Relaxed surfaces of Ti10Ge3As3 (P-62m)

Miller indices refer to the conventional cell with roughly a = 7.4 Å, c = 5.1 Å. A slab's termination, or an adsorbate's site, needn't be the most stable one. Unless it was free, the lattice is the bulk crystal's, which may come from another functional.

A (0001) slab with As3Ti3 beyond the crystal's formula (As9Ge6Ti23), relaxed in LDA:
38
Lattice="7.4111 0 0 -3.7055 6.4182 0 0 0 24.8501" pbc="T T F"
As 4.529 0 7.324
As 1.441 2.496 7.324
As -2.264 3.922 7.324
Ti 1.715 0 7.574
Ti -0.857 1.485 7.574
Ti 2.848 4.933 7.574
Ti 3.706 2.139 8.487
Ti 0 4.279 8.487
Ge 2.887 0 9.896
Ti 5.525 0 9.87
Ti 0.943 1.633 9.87
Ge -1.444 2.501 9.896
Ge 2.262 3.918 9.896
Ti -2.763 4.785 9.87
Ti 3.706 2.139 11.153
Ti 0 4.279 11.153
Ti 1.871 0 12.425
As 4.543 0 12.425
Ti -0.935 1.62 12.425
As 1.434 2.484 12.425
As -2.271 3.934 12.425
Ti 2.77 4.798 12.425
Ti 3.706 2.139 13.697
Ti 0 4.279 13.697
Ge 2.887 0 14.954
Ti 5.525 0 14.98
Ti 0.943 1.633 14.98
Ge -1.444 2.501 14.954
Ge 2.262 3.918 14.954
Ti -2.763 4.785 14.98
Ti 3.706 2.139 16.363
Ti 0 4.279 16.363
Ti 1.715 0 17.276
Ti -0.857 1.485 17.276
Ti 2.848 4.933 17.276
As 4.529 0 17.526
As 1.441 2.496 17.526
As -2.264 3.922 17.526

A (0001) slab with As6Ti4 beyond the crystal's formula (As18Ge12Ti44), relaxed in LDA:
74
Lattice="7.4111 0 0 0 12.8364 0 0 0 24.8501" pbc="T T F"
As 4.577 0 7.304
As 1.411 2.483 7.297
As 1.093 6.418 7.295
As 1.411 10.353 7.297
As 5.163 3.921 7.409
As 5.163 8.916 7.409
Ti 6.477 1.608 7.517
Ti 2.788 4.643 7.541
Ti 2.788 8.193 7.541
Ti 6.477 11.228 7.517
Ti 1.413 0 7.733
Ti 3.675 2.09 8.503
Ti 0.031 4.372 8.451
Ti 0.031 8.465 8.451
Ti 3.675 10.747 8.503
Ge 2.875 0 9.919
Ti 5.633 0 9.851
Ti 0.931 1.667 9.881
Ge 5.954 2.523 9.893
Ge 2.268 3.918 9.916
Ti 4.641 4.814 9.882
Ti 1.889 6.418 9.896
Ge 6.598 6.418 9.86
Ti 4.641 8.023 9.882
Ge 2.268 8.918 9.916
Ge 5.954 10.313 9.893
Ti 0.931 11.169 9.881
Ti 7.41 4.292 11.142
Ti 7.41 8.544 11.142
Ti 3.707 2.134 11.161
Ti 3.707 10.702 11.161
Ti 1.846 0 12.425
As 4.549 0 12.425
Ti 6.475 1.629 12.425
As 1.43 2.49 12.425
As 5.147 3.938 12.425
Ti 2.772 4.796 12.425
As 0.832 6.418 12.425
Ti 5.594 6.418 12.425
Ti 2.772 8.041 12.425
As 5.147 8.899 12.425
As 1.43 10.346 12.425
Ti 6.475 11.208 12.425
Ti 3.707 2.134 13.689
Ti 7.41 4.292 13.708
Ti 7.41 8.544 13.708
Ti 3.707 10.702 13.689
Ge 2.875 0 14.931
Ge 2.268 3.918 14.934
Ge 2.268 8.918 14.934
Ti 5.633 0 14.999
Ti 0.931 1.667 14.969
Ge 5.954 2.523 14.957
Ti 4.641 4.814 14.968
Ti 1.889 6.418 14.955
Ge 6.598 6.418 14.99
Ti 4.641 8.023 14.968
Ge 5.954 10.313 14.957
Ti 0.931 11.169 14.969
Ti 3.675 2.09 16.347
Ti 3.675 10.747 16.347
Ti 0.031 4.372 16.399
Ti 0.031 8.465 16.399
Ti 1.413 0 17.117
Ti 6.477 1.608 17.333
Ti 2.788 4.643 17.309
Ti 2.788 8.193 17.309
Ti 6.477 11.228 17.333
As 5.163 3.921 17.441
As 5.163 8.916 17.441
As 4.577 0 17.546
As 1.411 2.483 17.553
As 1.093 6.418 17.555
As 1.411 10.353 17.553

A (0001) slab with As6Ti8 beyond the crystal's formula (As18Ge12Ti48), relaxed in LDA:
78
Lattice="7.4111 0 0 0 12.8364 0 0 0 27.3911" pbc="T T F"
Ti 7.385 4.29 7.478
As 1.452 2.532 8.441
As 0.794 6.425 8.446
As 5.133 3.905 8.471
As 4.551 0.007 8.602
As 5.168 8.905 8.599
As 1.458 10.333 8.588
Ti 6.494 1.608 8.81
Ti 2.777 4.857 8.827
Ti 5.541 6.408 8.815
Ti 6.556 11.311 8.831
Ti 1.618 0.009 8.889
Ti 2.891 7.832 8.88
Ti 3.686 2.142 9.759
Ti 0.025 8.546 9.759
Ti 3.716 10.694 9.754
Ti 7.398 4.287 9.905
Ti 0.938 1.653 11.074
Ti 4.631 4.82 11.093
Ti 1.802 6.415 11.082
Ti 0.959 11.179 11.139
Ge 2.889 0 11.161
Ge 5.935 2.502 11.179
Ge 2.272 3.916 11.186
Ge 6.588 6.443 11.186
Ti 4.659 8.06 11.15
Ge 2.278 8.907 11.168
Ge 5.981 10.33 11.162
Ti 5.565 12.833 11.152
Ti 3.692 2.13 12.429
Ti 7.401 4.282 12.42
Ti 0.018 8.565 12.424
Ti 3.717 10.698 12.417
Ti 6.459 1.633 13.696
As 1.419 2.47 13.696
As 5.119 3.945 13.696
Ti 2.756 4.786 13.696
As 0.851 6.426 13.696
Ti 5.586 6.422 13.696
Ti 2.791 8.028 13.696
As 5.155 8.909 13.696
As 1.452 10.349 13.696
Ti 6.49 11.219 13.696
Ti 1.859 12.835 13.696
As 4.542 12.831 13.696
Ti 3.692 2.13 14.962
Ti 7.401 4.282 14.971
Ti 0.018 8.565 14.967
Ti 3.717 10.698 14.974
Ge 2.889 0 16.23
Ge 5.935 2.502 16.212
Ge 2.272 3.916 16.205
Ge 6.588 6.443 16.205
Ti 4.659 8.06 16.241
Ge 2.278 8.907 16.223
Ge 5.981 10.33 16.229
Ti 5.565 12.833 16.239
Ti 0.938 1.653 16.317
Ti 4.631 4.82 16.298
Ti 1.802 6.415 16.309
Ti 0.959 11.179 16.252
Ti 7.398 4.287 17.486
Ti 3.686 2.142 17.632
Ti 0.025 8.546 17.633
Ti 3.716 10.694 17.637
Ti 1.618 0.009 18.503
Ti 2.891 7.832 18.511
Ti 6.494 1.608 18.581
Ti 2.777 4.857 18.564
Ti 5.541 6.408 18.576
Ti 6.556 11.311 18.56
As 4.551 0.007 18.789
As 5.168 8.905 18.792
As 1.458 10.333 18.803
As 1.452 2.532 18.95
As 5.133 3.905 18.92
As 0.794 6.425 18.945
Ti 7.385 4.29 19.913
